Relaxed surfaces of Li3Te8Al8Sb4Fr (I-4m2)

Miller indices refer to the conventional cell with roughly a = 4.3 Å, c = 79.6 Å. A slab's termination, or an adsorbate's site, needn't be the most stable one. Unless it was free, the lattice is the bulk crystal's, which may come from another functional.

A (001) slab (16 Al, 2 Fr, 6 Li, 8 Sb and 16 Te atoms), relaxed in r2SCAN+rVV10:
48
Lattice="6.0915 0 0 0 6.0915 0 0 0 56.4721" pbc="T T F"
Fr 1.523 1.523 8.756
Te 4.569 1.523 10.85
Te 1.523 4.569 10.851
Al 3.069 3.069 12.408
Al 6.068 6.068 12.408
Sb 1.523 1.523 13.927
Sb 4.569 4.569 13.982
Al 3.035 0.011 15.501
Al 0.011 3.035 15.501
Te 4.569 1.523 17.051
Te 1.523 4.569 17.051
Li 3.048 3.048 18.714
Li 6.089 6.089 18.714
Te 1.523 1.523 20.377
Te 4.569 4.569 20.38
Al 3.045 0.001 21.929
Al 0.001 3.045 21.929
Sb 4.569 1.523 23.475
Sb 1.523 4.569 23.475
Al 0 0 25.021
Al 3.046 3.046 25.021
Te 1.523 1.523 26.571
Te 4.569 4.569 26.572
Li 3.045 0 28.236
Li 0 3.046 28.236
Te 4.569 1.523 29.9
Te 1.523 4.569 29.901
Al 0 0 31.451
Al 3.046 3.046 31.451
Sb 1.523 1.523 32.997
Sb 4.569 4.569 32.997
Al 0.001 3.046 34.543
Al 3.045 6.091 34.543
Te 4.569 1.523 36.092
Te 1.523 4.569 36.095
Li 6.089 0.002 37.758
Li 3.048 3.043 37.758
Te 1.523 1.523 39.421
Te 4.569 4.569 39.421
Al 0.011 3.057 40.971
Al 3.035 6.08 40.971
Sb 4.569 1.523 42.49
Sb 1.523 4.569 42.545
Al 6.068 0.024 44.064
Al 3.069 3.022 44.064
Te 1.523 1.523 45.622
Te 4.569 4.569 45.622
Fr 1.523 4.569 47.716

A (001) slab (32 Al, 4 Fr, 12 Li, 16 Sb and 32 Te atoms), relaxed in r2SCAN+rVV10 with the first 50 atoms held:
96
Lattice="6.0915 0 0 0 6.0915 0 0 0 96.2442" pbc="T T F"
Li 3.046 0 28.236
Li 0 3.046 28.236
Te 4.569 1.523 29.905
Te 1.523 4.569 29.905
Al 0 0 31.453
Al 3.046 3.046 31.453
Sb 1.523 1.523 32.999
Sb 4.569 4.569 32.999
Al 3.046 0 34.544
Al 0 3.046 34.544
Te 4.569 1.523 36.093
Te 1.523 4.569 36.093
Li 0 0 37.762
Li 3.046 3.046 37.762
Te 1.523 1.523 39.431
Te 4.569 4.569 39.431
Al 3.046 0 40.979
Al 0 3.046 40.979
Sb 4.569 1.523 42.525
Sb 1.523 4.569 42.525
Al 0 0 44.07
Al 3.046 3.046 44.07
Te 1.523 1.523 45.628
Te 4.569 4.569 45.628
Fr 4.569 1.523 48.122
Fr 1.523 4.569 48.122
Te 1.523 1.523 50.617
Te 4.569 4.569 50.617
Al 3.046 0 52.174
Al 0 3.046 52.174
Sb 4.569 1.523 53.72
Sb 1.523 4.569 53.72
Al 0 0 55.265
Al 3.046 3.046 55.265
Te 1.523 1.523 56.814
Te 4.569 4.569 56.814
Li 3.046 0 58.482
Li 0 3.046 58.482
Te 4.569 1.523 60.151
Te 1.523 4.569 60.151
Al 0 0 61.7
Al 3.046 3.046 61.7
Sb 1.523 1.523 63.245
Sb 4.569 4.569 63.245
Al 3.046 0 64.791
Al 0 3.046 64.791
Te 4.569 1.523 66.34
Te 1.523 4.569 66.34
Li 0 0 68.008
Li 3.046 3.046 68.008
Fr 1.523 1.523 8.756
Te 4.569 1.523 10.851
Te 1.523 4.569 10.851
Al 3.069 3.069 12.408
Al 6.068 6.068 12.408
Sb 1.523 1.523 13.927
Sb 4.569 4.569 13.982
Al 3.035 0.011 15.501
Al 0.011 3.035 15.501
Te 4.569 1.523 17.051
Te 1.523 4.569 17.051
Li 3.048 3.048 18.714
Li 6.089 6.089 18.714
Te 1.523 1.523 20.377
Te 4.569 4.569 20.38
Al 3.045 0.001 21.929
Al 0.001 3.045 21.929
Sb 4.569 1.523 23.475
Sb 1.523 4.569 23.475
Al 0 0 25.021
Al 3.046 3.046 25.021
Te 1.523 1.523 26.571
Te 4.569 4.569 26.572
Te 1.523 1.523 69.673
Te 4.569 4.569 69.673
Al 3.045 0 71.223
Al 0 3.045 71.223
Sb 4.569 1.523 72.769
Sb 1.523 4.569 72.769
Al 3.046 3.046 74.316
Al 6.091 6.091 74.316
Te 1.523 1.523 75.864
Te 4.569 4.569 75.867
Li 3.043 0.002 77.53
Li 0.002 3.043 77.53
Te 4.569 1.523 79.193
Te 1.523 4.569 79.193
Al 3.057 3.057 80.743
Al 6.08 6.08 80.743
Sb 1.523 1.523 82.262
Sb 4.569 4.569 82.317
Al 3.022 0.024 83.836
Al 0.024 3.022 83.836
Te 4.569 1.523 85.394
Te 1.523 4.569 85.394
Fr 4.569 4.569 87.488
